Relaxed structures from a DFT study of an adlayer of SiH3 on Si-terminated IrSi(011) (axes b < a < c)

They can include metastable forms and reference structures, such as a clean host or a free molecule. Learned potentials proposed many of the starting structures, and made any amorphous part.

A slab (H18Ir48Si54), relaxed in rev-vdW-DF2 with the first 48 atoms held:
120
Lattice="13.176 0 0 -5.5698 11.9409 0 0 0 25" pbc="T T F"
Si 6.923 2.416 6
Si -0.296 2.818 6
Si 2.237 5.401 6
Si 8.194 5.803 6
Si -2.449 8.386 6
Si 3.507 8.788 6
Si 6.04 11.371 6
Si -1.179 11.774 6
Ir 0.398 0.6 6.788
Ir 4.62 2.107 6.788
Ir 8.888 3.585 6.788
Ir -0.066 5.092 6.788
Ir 4.201 6.571 6.788
Ir 8.423 8.078 6.788
Ir -0.485 9.556 6.788
Ir 3.737 11.063 6.788
Ir 6.696 0.194 7.05
Ir 10.963 1.672 7.05
Ir 2.009 3.179 7.05
Ir 6.277 4.657 7.05
Ir -2.677 6.164 7.05
Ir 1.59 7.643 7.05
Ir 5.812 9.15 7.05
Ir -3.096 10.628 7.05
Si 2.703 0.961 7.837
Si 8.66 1.364 7.837
Si 11.193 3.947 7.837
Si 3.973 4.349 7.837
Si 6.506 6.932 7.837
Si -0.713 7.334 7.837
Si 1.82 9.917 7.837
Si 7.777 10.319 7.837
Si 12.434 0.724 8.916
Si 5.215 1.126 8.916
Si 7.747 3.709 8.916
Si 0.528 4.111 8.916
Si 3.061 6.694 8.916
Si 9.018 7.096 8.916
Si -1.625 9.68 8.916
Si 4.331 10.082 8.916
Ir 10.131 0.415 9.704
Ir 1.222 1.894 9.704
Ir 5.444 3.401 9.704
Ir 9.712 4.879 9.704
Ir 0.758 6.386 9.704
Ir 5.025 7.864 9.704
Ir -3.929 9.371 9.704
Ir 0.339 10.849 9.704
Ir 7.543 1.487 9.907
Ir 2.846 4.488 9.912
Ir 7.091 5.966 9.945
Ir -1.851 7.457 9.941
Ir 6.658 10.434 9.934
Ir 3.298 0.009 9.976
Ir -1.393 2.985 9.959
Ir 2.398 8.95 9.951
Si 3.513 2.295 10.716
Si -1.162 5.267 10.705
Si 9.447 2.698 10.811
Si 4.769 5.681 10.827
Si 7.391 8.211 10.839
Si 0.089 8.655 10.849
Si 2.687 11.197 10.822
Si -4.603 11.65 10.83
Si 0.195 2.211 11.837
Si 6.254 2.527 11.807
Si 8.624 5.295 11.813
Si 1.564 5.569 11.824
Si 3.932 8.257 11.811
Si -3.072 8.575 11.818
Si -0.677 11.141 11.84
Si 5.404 11.524 11.806
Ir 6.965 0.343 12.575
Ir 2.203 3.384 12.597
Ir 6.009 9.335 12.648
Ir 11.099 1.879 12.692
Ir 6.403 4.861 12.674
Ir -2.528 6.411 12.725
Ir 1.739 7.86 12.723
Ir -2.941 10.842 12.719
Ir 4.247 1.379 12.763
Ir -0.468 4.413 12.791
Ir 0.013 0.003 13.178
Ir 8.46 2.954 13.173
Ir 3.772 5.921 13.212
Ir -0.862 8.957 13.249
Si 4.454 3.631 13.318
Ir 8.063 7.426 13.313
Ir 3.433 10.359 13.311
Si 9.173 0.71 13.406
Si 10.445 4.138 13.38
Si -0.208 6.65 13.373
Si 5.744 7.091 13.442
Si 8.315 9.702 13.442
Si 1.987 1.222 13.484
Si 1.093 10.157 13.509
Si 11.91 1.331 14.85
Si 6.881 3.893 14.801
Si 2.23 6.879 14.838
Si 5.094 9.516 14.839
H 8.164 2.679 14.863
H 3.496 5.612 14.887
Si 9.691 6.575 14.89
H -1.216 8.769 14.932
Si -2.125 10.31 14.877
H 7.248 11.786 14.884
H 7.895 7.078 14.966
H 3.328 9.989 14.968
H 5.791 2.982 15.329
H 1.123 5.994 15.382
H 4.905 8.162 15.494
H -0.426 2.302 15.616
H 9.442 5.27 15.598
H -1.286 11.286 15.639
H 10.885 0.807 15.816
H -2.896 7.46 15.936
H -3.141 9.79 15.855
H 5.724 10.346 15.905
H 7.245 4.768 15.954
H 2.643 7.734 15.992

A slab (H18Ir48Si54), relaxed in rev-vdW-DF2 with the first 48 atoms held:
120
Lattice="13.176 0 0 -5.5698 11.9409 0 0 0 25" pbc="T T F"
Si 6.923 2.416 6
Si -0.296 2.818 6
Si 2.237 5.401 6
Si 8.194 5.803 6
Si -2.449 8.386 6
Si 3.507 8.788 6
Si 6.04 11.371 6
Si -1.179 11.774 6
Ir 0.398 0.6 6.788
Ir 4.62 2.107 6.788
Ir 8.888 3.585 6.788
Ir -0.066 5.092 6.788
Ir 4.201 6.571 6.788
Ir 8.423 8.078 6.788
Ir -0.485 9.556 6.788
Ir 3.737 11.063 6.788
Ir 6.696 0.194 7.05
Ir 10.963 1.672 7.05
Ir 2.009 3.179 7.05
Ir 6.277 4.657 7.05
Ir -2.677 6.164 7.05
Ir 1.59 7.643 7.05
Ir 5.812 9.15 7.05
Ir -3.096 10.628 7.05
Si 2.703 0.961 7.837
Si 8.66 1.364 7.837
Si 11.193 3.947 7.837
Si 3.973 4.349 7.837
Si 6.506 6.932 7.837
Si -0.713 7.334 7.837
Si 1.82 9.917 7.837
Si 7.777 10.319 7.837
Si 12.434 0.724 8.916
Si 5.215 1.126 8.916
Si 7.747 3.709 8.916
Si 0.528 4.111 8.916
Si 3.061 6.694 8.916
Si 9.018 7.096 8.916
Si -1.625 9.68 8.916
Si 4.331 10.082 8.916
Ir 10.131 0.415 9.704
Ir 1.222 1.894 9.704
Ir 5.444 3.401 9.704
Ir 9.712 4.879 9.704
Ir 0.758 6.386 9.704
Ir 5.025 7.864 9.704
Ir -3.929 9.371 9.704
Ir 0.339 10.849 9.704
Ir 7.53 1.461 9.928
Ir 2.85 4.487 9.918
Ir 7.104 5.981 9.917
Ir -1.853 7.453 9.948
Ir 2.395 8.948 9.937
Ir 6.657 10.432 9.931
Ir 3.298 0.012 9.971
Ir 11.783 2.979 9.958
Si 3.518 2.293 10.74
Si -1.164 5.263 10.708
Si 9.451 2.688 10.796
Si 4.789 5.669 10.822
Si 7.393 8.211 10.825
Si 0.08 8.661 10.846
Si 2.706 11.187 10.841
Si -4.598 11.65 10.833
Si 0.234 2.234 11.84
Si 6.259 2.578 11.8
Si 8.624 5.217 11.839
Si 1.554 5.561 11.829
Si 3.924 8.24 11.806
Si -3.08 8.562 11.827
Si -0.687 11.179 11.835
Si 5.463 11.544 11.785
Ir 2.228 3.395 12.631
Ir 6.359 4.933 12.578
Ir 6.889 0.399 12.732
Ir 11.158 1.897 12.722
Ir 1.705 7.883 12.676
Ir 5.987 9.344 12.652
Ir -2.937 10.847 12.717
Ir 4.263 1.431 12.813
Ir -0.467 4.422 12.794
Ir -2.551 6.39 12.752
Ir 8.441 2.903 13.106
Ir 0.034 0.004 13.191
Ir 3.716 5.949 13.22
Ir 3.405 10.393 13.235
Ir 8.039 7.426 13.251
Ir -0.883 8.953 13.273
Si 9.278 0.707 13.367
Si 4.511 3.692 13.361
Si 10.424 4.121 13.387
Si -0.227 6.655 13.39
Si 5.719 7.077 13.412
Si 8.305 9.699 13.425
Si 2.004 1.225 13.491
Si 1.069 10.142 13.501
H 7.821 3.132 14.725
Si 7.008 1.589 14.809
Si 2.18 6.928 14.81
Si 5.056 9.55 14.829
Si 11.981 1.364 14.876
H 3.429 5.646 14.892
Si 9.581 6.515 14.889
H 7.818 7.038 14.896
H -1.235 8.723 14.939
H 3.326 9.998 14.912
Si -2.148 10.297 14.88
H 7.279 11.795 14.901
H 1.024 6.071 15.319
H 5.832 2.227 15.482
H 4.851 8.23 15.533
H -0.319 2.328 15.609
H 9.241 5.217 15.573
H -1.32 11.266 15.665
H -3.168 9.76 15.847
H 7.792 0.909 15.897
H 10.967 0.873 15.87
H 5.66 10.435 15.866
H -3.018 7.386 15.954
H 2.544 7.794 15.971

A slab (H18Ir48Si54), relaxed in rev-vdW-DF2 with the first 48 atoms held:
120
Lattice="13.176 0 0 -5.5698 11.9409 0 0 0 25" pbc="T T F"
Si 6.923 2.416 6
Si -0.296 2.818 6
Si 2.237 5.401 6
Si 8.194 5.803 6
Si -2.449 8.386 6
Si 3.507 8.788 6
Si 6.04 11.371 6
Si -1.179 11.774 6
Ir 0.398 0.6 6.788
Ir 4.62 2.107 6.788
Ir 8.888 3.585 6.788
Ir -0.066 5.092 6.788
Ir 4.201 6.571 6.788
Ir 8.423 8.078 6.788
Ir -0.485 9.556 6.788
Ir 3.737 11.063 6.788
Ir 6.696 0.194 7.05
Ir 10.963 1.672 7.05
Ir 2.009 3.179 7.05
Ir 6.277 4.657 7.05
Ir -2.677 6.164 7.05
Ir 1.59 7.643 7.05
Ir 5.812 9.15 7.05
Ir -3.096 10.628 7.05
Si 2.703 0.961 7.837
Si 8.66 1.364 7.837
Si 11.193 3.947 7.837
Si 3.973 4.349 7.837
Si 6.506 6.932 7.837
Si -0.713 7.334 7.837
Si 1.82 9.917 7.837
Si 7.777 10.319 7.837
Si 12.434 0.724 8.916
Si 5.215 1.126 8.916
Si 7.747 3.709 8.916
Si 0.528 4.111 8.916
Si 3.061 6.694 8.916
Si 9.018 7.096 8.916
Si -1.625 9.68 8.916
Si 4.331 10.082 8.916
Ir 10.131 0.415 9.704
Ir 1.222 1.894 9.704
Ir 5.444 3.401 9.704
Ir 9.712 4.879 9.704
Ir 0.758 6.386 9.704
Ir 5.025 7.864 9.704
Ir -3.929 9.371 9.704
Ir 0.339 10.849 9.704
Ir 7.543 1.49 9.907
Ir 2.844 4.483 9.905
Ir -1.847 7.462 9.95
Ir 2.407 8.951 9.946
Ir 6.639 10.437 9.932
Ir 3.295 0.003 9.991
Ir 11.784 2.979 9.971
Ir 7.1 5.969 9.973
Si 3.515 2.291 10.717
Si -1.17 5.264 10.706
Si 7.334 8.25 10.711
Si 9.462 2.686 10.812
Si 4.768 5.676 10.823
Si 0.096 8.656 10.846
Si 2.69 11.197 10.823
Si -4.603 11.642 10.838
Si 0.191 2.181 11.847
Si 6.239 2.522 11.809
Si 1.577 5.548 11.815
Si 3.947 8.252 11.82
Si -3.099 8.553 11.821
Si -0.689 11.122 11.85
Si 5.416 11.541 11.826
Si 8.684 5.158 11.851
Ir 6.959 0.336 12.568
Ir 2.205 3.361 12.583
Ir 11.113 1.875 12.749
Ir 6.398 4.823 12.711
Ir -2.53 6.391 12.728
Ir 1.737 7.848 12.692
Ir 5.979 9.356 12.7
Ir 4.245 1.359 12.76
Ir -0.465 4.391 12.763
Ir 8.018 7.382 12.804
Ir -2.94 10.801 12.767
Ir 8.477 2.948 13.124
Ir 3.781 5.921 13.182
Ir -5.539 11.929 13.17
Si 4.448 3.617 13.315
Si -0.195 6.625 13.324
Ir -0.854 8.937 13.283
Ir 3.408 10.358 13.317
Si 9.174 0.702 13.403
Si 5.774 7.082 13.416
Si 8.289 9.624 13.358
Si 2.002 1.195 13.497
Si 1.083 10.151 13.514
Si 10.486 4.111 13.576
H 8.192 2.682 14.828
Si 6.95 3.899 14.824
Si 2.22 6.867 14.813
Si 11.961 1.323 14.886
H 3.499 5.634 14.869
H -1.04 8.635 14.945
Si 5.058 9.521 14.88
Si -2.302 10.014 14.9
H 7.269 11.778 14.892
Si -2.888 6.222 15.027
H 3.287 9.978 14.969
H 10.345 4.537 15.219
H 1.124 5.961 15.339
H 5.899 3.018 15.454
H -0.332 2.286 15.615
H 4.843 8.206 15.588
H -3.31 9.16 15.641
H 9.001 6.432 15.751
H 10.953 0.84 15.89
H 7.44 4.789 15.919
H 5.655 10.407 15.92
H -1.738 10.944 15.926
H -1.764 6.436 15.994
H 2.59 7.735 15.97

A slab (H18Ir48Si54), relaxed in rev-vdW-DF2 with the first 48 atoms held:
120
Lattice="13.176 0 0 -5.5698 11.9409 0 0 0 25" pbc="T T F"
Si 6.923 2.416 6
Si -0.296 2.818 6
Si 2.237 5.401 6
Si 8.194 5.803 6
Si -2.449 8.386 6
Si 3.507 8.788 6
Si 6.04 11.371 6
Si -1.179 11.774 6
Ir 0.398 0.6 6.788
Ir 4.62 2.107 6.788
Ir 8.888 3.585 6.788
Ir -0.066 5.092 6.788
Ir 4.201 6.571 6.788
Ir 8.423 8.078 6.788
Ir -0.485 9.556 6.788
Ir 3.737 11.063 6.788
Ir 6.696 0.194 7.05
Ir 10.963 1.672 7.05
Ir 2.009 3.179 7.05
Ir 6.277 4.657 7.05
Ir -2.677 6.164 7.05
Ir 1.59 7.643 7.05
Ir 5.812 9.15 7.05
Ir -3.096 10.628 7.05
Si 2.703 0.961 7.837
Si 8.66 1.364 7.837
Si 11.193 3.947 7.837
Si 3.973 4.349 7.837
Si 6.506 6.932 7.837
Si -0.713 7.334 7.837
Si 1.82 9.917 7.837
Si 7.777 10.319 7.837
Si 12.434 0.724 8.916
Si 5.215 1.126 8.916
Si 7.747 3.709 8.916
Si 0.528 4.111 8.916
Si 3.061 6.694 8.916
Si 9.018 7.096 8.916
Si -1.625 9.68 8.916
Si 4.331 10.082 8.916
Ir 10.131 0.415 9.704
Ir 1.222 1.894 9.704
Ir 5.444 3.401 9.704
Ir 9.712 4.879 9.704
Ir 0.758 6.386 9.704
Ir 5.025 7.864 9.704
Ir -3.929 9.371 9.704
Ir 0.339 10.849 9.704
Ir 7.52 1.473 9.925
Ir 2.86 4.481 9.914
Ir -1.854 7.445 9.931
Ir 6.651 10.466 9.919
Ir -2.278 11.936 9.949
Ir 11.777 2.973 9.988
Ir 7.111 5.984 9.971
Ir 2.406 8.946 9.969
Si -1.162 5.26 10.709
Si 7.317 8.266 10.713
Si 2.65 11.231 10.709
Si 3.568 2.237 10.819
Si 9.457 2.677 10.835
Si 4.777 5.679 10.813
Si 0.074 8.659 10.822
Si -4.588 11.64 10.835
Si 0.171 2.162 11.846
Si 6.274 2.557 11.808
Si 1.582 5.523 11.815
Si 3.99 8.156 11.842
Si -3.111 8.526 11.806
Si -0.74 11.23 11.825
Si 5.385 11.543 11.845
Si 8.709 5.144 11.858
Ir 2.246 3.31 12.547
Ir 6.006 9.334 12.591
Ir 6.87 0.406 12.701
Ir 6.398 4.839 12.652
Ir -2.509 6.375 12.722
Ir 1.747 7.818 12.747
Ir -2.961 10.809 12.697
Ir 11.123 1.862 12.815
Ir -0.445 4.366 12.762
Ir 8.021 7.348 12.77
Ir 3.362 10.364 12.792
Ir 8.503 2.975 13.143
Ir 3.802 5.928 13.182
Ir -0.87 8.924 13.155
Ir 7.61 11.89 13.242
Ir 4.273 1.388 13.302
Si -0.175 6.605 13.311
Si 8.251 9.596 13.326
Si 9.181 0.661 13.365
Si 4.46 3.679 13.391
Si 1.117 10.079 13.4
Si 1.941 1.179 13.515
Si 5.771 7.156 13.476
Si 10.519 4.107 13.614
Si 7.057 4.15 14.814
H 3.446 5.601 14.845
Si -2.443 9.86 14.813
Si 5.912 0.517 14.867
Si 11.803 1.068 14.931
H 8.158 2.835 14.873
Si 2.428 7.057 14.882
H -1.084 8.765 14.887
H 7.261 11.511 14.878
H 4.171 1.052 14.969
Si -2.757 6.248 15.04
H 10.412 4.563 15.251
H -3.474 8.886 15.353
H 0.113 11.12 15.526
H 5.969 3.49 15.616
H 10.776 0.326 15.744
H 1.394 6.337 15.706
H 7.692 5.107 15.763
H 9.208 6.554 15.849
H 3.144 7.983 15.813
H 6.523 1.344 15.947
H -0.665 1.974 15.888
H -1.555 6.417 15.921
H -2.125 10.736 15.98

A slab (H24Ir48Si56), relaxed in rev-vdW-DF2 with the first 48 atoms held:
128
Lattice="13.176 0 0 -5.5698 11.9409 0 0 0 25" pbc="T T F"
Si 6.923 2.416 6
Si -0.296 2.818 6
Si 2.237 5.401 6
Si 8.194 5.803 6
Si -2.449 8.386 6
Si 3.507 8.788 6
Si 6.04 11.371 6
Si -1.179 11.774 6
Ir 0.398 0.6 6.788
Ir 4.62 2.107 6.788
Ir 8.888 3.585 6.788
Ir -0.066 5.092 6.788
Ir 4.201 6.571 6.788
Ir 8.423 8.078 6.788
Ir -0.485 9.556 6.788
Ir 3.737 11.063 6.788
Ir 6.696 0.194 7.05
Ir 10.963 1.672 7.05
Ir 2.009 3.179 7.05
Ir 6.277 4.657 7.05
Ir -2.677 6.164 7.05
Ir 1.59 7.643 7.05
Ir 5.812 9.15 7.05
Ir -3.096 10.628 7.05
Si 2.703 0.961 7.837
Si 8.66 1.364 7.837
Si 11.193 3.947 7.837
Si 3.973 4.349 7.837
Si 6.506 6.932 7.837
Si -0.713 7.334 7.837
Si 1.82 9.917 7.837
Si 7.777 10.319 7.837
Si 12.434 0.724 8.916
Si 5.215 1.126 8.916
Si 7.747 3.709 8.916
Si 0.528 4.111 8.916
Si 3.061 6.694 8.916
Si 9.018 7.096 8.916
Si -1.625 9.68 8.916
Si 4.331 10.082 8.916
Ir 10.131 0.415 9.704
Ir 1.222 1.894 9.704
Ir 5.444 3.401 9.704
Ir 9.712 4.879 9.704
Ir 0.758 6.386 9.704
Ir 5.025 7.864 9.704
Ir -3.929 9.371 9.704
Ir 0.339 10.849 9.704
Ir 11.784 2.97 9.936
Ir 7.097 5.955 9.935
Ir 2.411 8.941 9.935
Ir -2.276 11.926 9.935
Ir 7.524 1.485 9.997
Ir 2.837 4.471 9.997
Ir -1.849 7.456 9.998
Ir 6.641 10.441 9.997
Si 9.507 2.662 10.691
Si 4.821 5.647 10.691
Si 0.134 8.632 10.691
Si -4.552 11.617 10.691
Si 3.548 2.253 10.835
Si -1.139 5.239 10.835
Si 7.351 8.223 10.834
Si 2.664 11.209 10.835
Si 0.125 2.305 11.809
Si 8.615 5.291 11.81
Si 3.928 8.276 11.81
Si -0.758 11.261 11.81
Si 6.097 2.594 11.864
Si 1.41 5.58 11.864
Si -3.276 8.565 11.864
Si 5.214 11.55 11.864
Ir 11.089 1.899 12.698
Ir 8.411 2.914 12.747
Ir 6.402 4.884 12.698
Ir 3.724 5.899 12.747
Ir 1.716 7.87 12.698
Ir -0.962 8.885 12.747
Ir -2.971 10.855 12.698
Ir 7.527 11.87 12.747
Ir 6.754 0.431 12.829
Ir 2.067 3.416 12.829
Ir -2.619 6.402 12.829
Ir 5.87 9.387 12.829
Ir 4.179 1.536 13.146
Ir -0.507 4.522 13.147
Ir 7.982 7.506 13.146
Ir 3.295 10.492 13.147
Si 1.821 1.126 13.299
Si 10.311 4.112 13.299
Si 5.624 7.096 13.298
Si 0.937 10.082 13.298
Si 9.068 0.836 13.632
Si 4.381 3.821 13.631
Si -0.305 6.807 13.633
Si 8.184 9.791 13.631
Si 5.619 0.507 14.889
H 4.089 1.3 14.885
Si 0.931 3.49 14.888
H -0.595 4.288 14.887
Si 9.421 6.478 14.889
H 7.893 7.271 14.886
Si 4.733 9.461 14.889
H 3.206 10.257 14.887
Si 11.165 1.485 14.991
Si 6.474 4.473 14.991
Si 1.793 7.458 14.991
Si -2.898 10.443 14.992
H 9.547 0.916 15.227
H 4.859 3.903 15.228
H 0.174 6.888 15.228
H -4.513 9.872 15.228
H 0.397 2.178 15.437
H 8.892 5.165 15.442
H 4.202 8.148 15.439
H -0.479 11.135 15.442
H 11.784 0.325 15.696
H 7.099 3.316 15.698
H 2.413 6.298 15.694
H -2.272 9.287 15.697
H 10.939 2.589 15.982
H 6.248 5.578 15.98
H 1.569 8.561 15.982
H -3.125 11.547 15.981
H 6.219 1.189 16.078
H 1.533 4.165 16.08
H -3.154 7.159 16.078
H 5.334 10.14 16.08

A slab (H24Ir48Si56), relaxed in rev-vdW-DF2 with the first 48 atoms held:
128
Lattice="13.176 0 0 -5.5698 11.9409 0 0 0 25" pbc="T T F"
Si 6.923 2.416 6
Si -0.296 2.818 6
Si 2.237 5.401 6
Si 8.194 5.803 6
Si -2.449 8.386 6
Si 3.507 8.788 6
Si 6.04 11.371 6
Si -1.179 11.774 6
Ir 0.398 0.6 6.788
Ir 4.62 2.107 6.788
Ir 8.888 3.585 6.788
Ir -0.066 5.092 6.788
Ir 4.201 6.571 6.788
Ir 8.423 8.078 6.788
Ir -0.485 9.556 6.788
Ir 3.737 11.063 6.788
Ir 6.696 0.194 7.05
Ir 10.963 1.672 7.05
Ir 2.009 3.179 7.05
Ir 6.277 4.657 7.05
Ir -2.677 6.164 7.05
Ir 1.59 7.643 7.05
Ir 5.812 9.15 7.05
Ir -3.096 10.628 7.05
Si 2.703 0.961 7.837
Si 8.66 1.364 7.837
Si 11.193 3.947 7.837
Si 3.973 4.349 7.837
Si 6.506 6.932 7.837
Si -0.713 7.334 7.837
Si 1.82 9.917 7.837
Si 7.777 10.319 7.837
Si 12.434 0.724 8.916
Si 5.215 1.126 8.916
Si 7.747 3.709 8.916
Si 0.528 4.111 8.916
Si 3.061 6.694 8.916
Si 9.018 7.096 8.916
Si -1.625 9.68 8.916
Si 4.331 10.082 8.916
Ir 10.131 0.415 9.704
Ir 1.222 1.894 9.704
Ir 5.444 3.401 9.704
Ir 9.712 4.879 9.704
Ir 0.758 6.386 9.704
Ir 5.025 7.864 9.704
Ir -3.929 9.371 9.704
Ir 0.339 10.849 9.704
Ir 11.783 2.97 9.931
Ir 7.102 5.957 9.941
Ir 2.406 8.936 9.935
Ir 7.534 1.489 9.986
Ir 2.849 4.483 9.975
Ir -1.841 7.458 10.003
Ir 6.646 10.428 9.956
Ir -2.297 11.935 9.953
Si 9.505 2.673 10.697
Si 4.828 5.648 10.692
Si 0.133 8.635 10.707
Si 3.563 2.257 10.832
Si -1.128 5.238 10.842
Si 7.366 8.227 10.837
Si 2.688 11.201 10.831
Si -4.624 11.652 10.841
Si 0.149 2.351 11.807
Si 8.653 5.304 11.816
Si 3.938 8.312 11.806
Si -0.76 11.274 11.797
Si 5.379 11.569 11.818
Si 6.137 2.628 11.858
Si 1.439 5.627 11.856
Si -3.246 8.584 11.856
Ir 11.109 1.942 12.689
Ir 2.146 3.456 12.732
Ir 6.435 4.917 12.717
Ir 1.734 7.907 12.723
Ir -2.973 10.898 12.721
Ir 6.79 0.442 12.778
Ir 8.445 2.955 12.791
Ir 3.754 5.943 12.754
Ir -2.575 6.42 12.839
Ir -0.949 8.919 12.777
Ir 5.933 9.418 12.764
Ir 13.138 0.034 13.22
Ir 4.236 1.55 13.178
Ir -0.454 4.52 13.152
Ir 8.013 7.502 13.159
Ir 3.335 10.485 13.165
Si 10.362 4.138 13.338
Si 5.653 7.134 13.291
Si 0.966 10.116 13.294
Si 9.128 0.821 13.409
Si 1.918 1.218 13.371
Si 4.432 3.851 13.607
Si -0.267 6.814 13.626
Si 8.264 9.76 13.653
Si 11.632 1.13 14.843
Si 5.703 0.537 14.874
H 4.152 1.344 14.909
Si 1.2 3.72 14.873
H -0.446 4.145 14.894
Si 9.469 6.506 14.903
H 7.911 7.242 14.896
Si 4.829 9.459 14.862
H 3.291 10.245 14.912
H 7.299 11.812 14.922
Si 6.477 4.514 15.012
Si 1.733 7.626 15.042
Si -2.81 10.424 15.008
H 4.867 3.945 15.227
H 0.207 6.913 15.258
H -4.344 9.735 15.252
H 4.36 8.123 15.399
H -0.371 11.168 15.448
H 10.544 0.318 15.5
H 8.984 5.188 15.48
H 1.074 2.44 15.657
H 7.106 3.366 15.727
H -2.076 9.309 15.677
H 2.514 6.647 15.846
H 12.094 2.039 15.929
H 1.763 4.692 15.853
H 1.379 8.782 15.931
H 6.335 1.232 16.036
H 6.255 5.624 15.996
H 5.487 10.11 16.037
H -3.064 11.503 16.017
H -3.128 7.236 16.074

A slab (H24Ir48Si56), relaxed in rev-vdW-DF2 with the first 48 atoms held:
128
Lattice="13.176 0 0 -5.5698 11.9409 0 0 0 25" pbc="T T F"
Si 6.923 2.416 6
Si -0.296 2.818 6
Si 2.237 5.401 6
Si 8.194 5.803 6
Si -2.449 8.386 6
Si 3.507 8.788 6
Si 6.04 11.371 6
Si -1.179 11.774 6
Ir 0.398 0.6 6.788
Ir 4.62 2.107 6.788
Ir 8.888 3.585 6.788
Ir -0.066 5.092 6.788
Ir 4.201 6.571 6.788
Ir 8.423 8.078 6.788
Ir -0.485 9.556 6.788
Ir 3.737 11.063 6.788
Ir 6.696 0.194 7.05
Ir 10.963 1.672 7.05
Ir 2.009 3.179 7.05
Ir 6.277 4.657 7.05
Ir -2.677 6.164 7.05
Ir 1.59 7.643 7.05
Ir 5.812 9.15 7.05
Ir -3.096 10.628 7.05
Si 2.703 0.961 7.837
Si 8.66 1.364 7.837
Si 11.193 3.947 7.837
Si 3.973 4.349 7.837
Si 6.506 6.932 7.837
Si -0.713 7.334 7.837
Si 1.82 9.917 7.837
Si 7.777 10.319 7.837
Si 12.434 0.724 8.916
Si 5.215 1.126 8.916
Si 7.747 3.709 8.916
Si 0.528 4.111 8.916
Si 3.061 6.694 8.916
Si 9.018 7.096 8.916
Si -1.625 9.68 8.916
Si 4.331 10.082 8.916
Ir 10.131 0.415 9.704
Ir 1.222 1.894 9.704
Ir 5.444 3.401 9.704
Ir 9.712 4.879 9.704
Ir 0.758 6.386 9.704
Ir 5.025 7.864 9.704
Ir -3.929 9.371 9.704
Ir 0.339 10.849 9.704
Ir 11.782 2.967 9.939
Ir 7.095 5.956 9.95
Ir -2.271 11.925 9.93
Ir 7.517 1.499 10.008
Ir 2.839 4.468 9.985
Ir -1.846 7.458 9.994
Ir 2.421 8.952 9.958
Ir 6.644 10.441 9.998
Si 9.506 2.67 10.71
Si 4.823 5.643 10.715
Si 0.139 8.626 10.683
Si 2.635 11.24 10.715
Si -4.543 11.611 10.69
Si 3.55 2.255 10.83
Si -1.14 5.237 10.838
Si 7.348 8.225 10.849
Si 0.128 2.307 11.813
Si 8.609 5.27 11.819
Si 3.987 8.213 11.841
Si -0.749 11.262 11.802
Si 5.244 11.546 11.848
Si 6.104 2.614 11.88
Si 1.426 5.572 11.861
Si -3.29 8.569 11.881
Ir 11.097 1.875 12.709
Ir 1.718 7.853 12.708
Ir -0.96 8.872 12.741
Ir -2.949 10.851 12.713
Ir 7.548 11.863 12.743
Ir 8.421 2.887 12.781
Ir 2.076 3.421 12.822
Ir 6.41 4.888 12.751
Ir 3.731 5.912 12.761
Ir -2.612 6.379 12.8
Ir 5.909 9.406 12.805
Ir 3.275 10.434 12.82
Ir 6.744 0.429 12.893
Ir 4.173 1.556 13.145
Ir 7.989 7.496 13.135
Ir -0.507 4.497 13.156
Si 1.821 1.124 13.303
Si 10.316 4.092 13.317
Si 0.964 10.061 13.272
Si 9.077 0.722 13.549
Si 5.63 7.1 13.485
Si 4.376 3.839 13.649
Si -0.297 6.784 13.598
Si 8.229 9.798 13.741
Si 5.552 0.504 14.861
H 4.073 1.371 14.898
Si 0.959 3.52 14.893
H -0.617 4.236 14.886
Si 9.445 6.498 14.867
H 7.895 7.272 14.863
Si -2.39 10.538 14.941
Si 11.148 1.318 14.971
Si 6.507 4.358 15.008
Si 1.708 7.568 15.017
Si 5.28 9.144 15.012
H 5.258 7.46 15.124
H 9.577 0.661 15.157
H 4.84 3.891 15.246
H 0.186 6.875 15.24
H -0.765 11.056 15.23
H 8.423 9.874 15.25
H 8.944 5.183 15.446
H 0.498 2.205 15.496
H 3.875 9.289 15.537
H 11.79 0.126 15.612
H 7.018 3.1 15.635
H -2.148 9.249 15.664
H 2.501 6.57 15.799
H 1.386 8.716 15.931
H 10.916 2.356 16.028
H 1.548 4.283 16.038
H -3.126 7.213 16.033
H -2.937 11.497 15.965
H 6.392 5.394 16.086
H 6.019 0.842 16.243
H 6.214 9.329 16.169
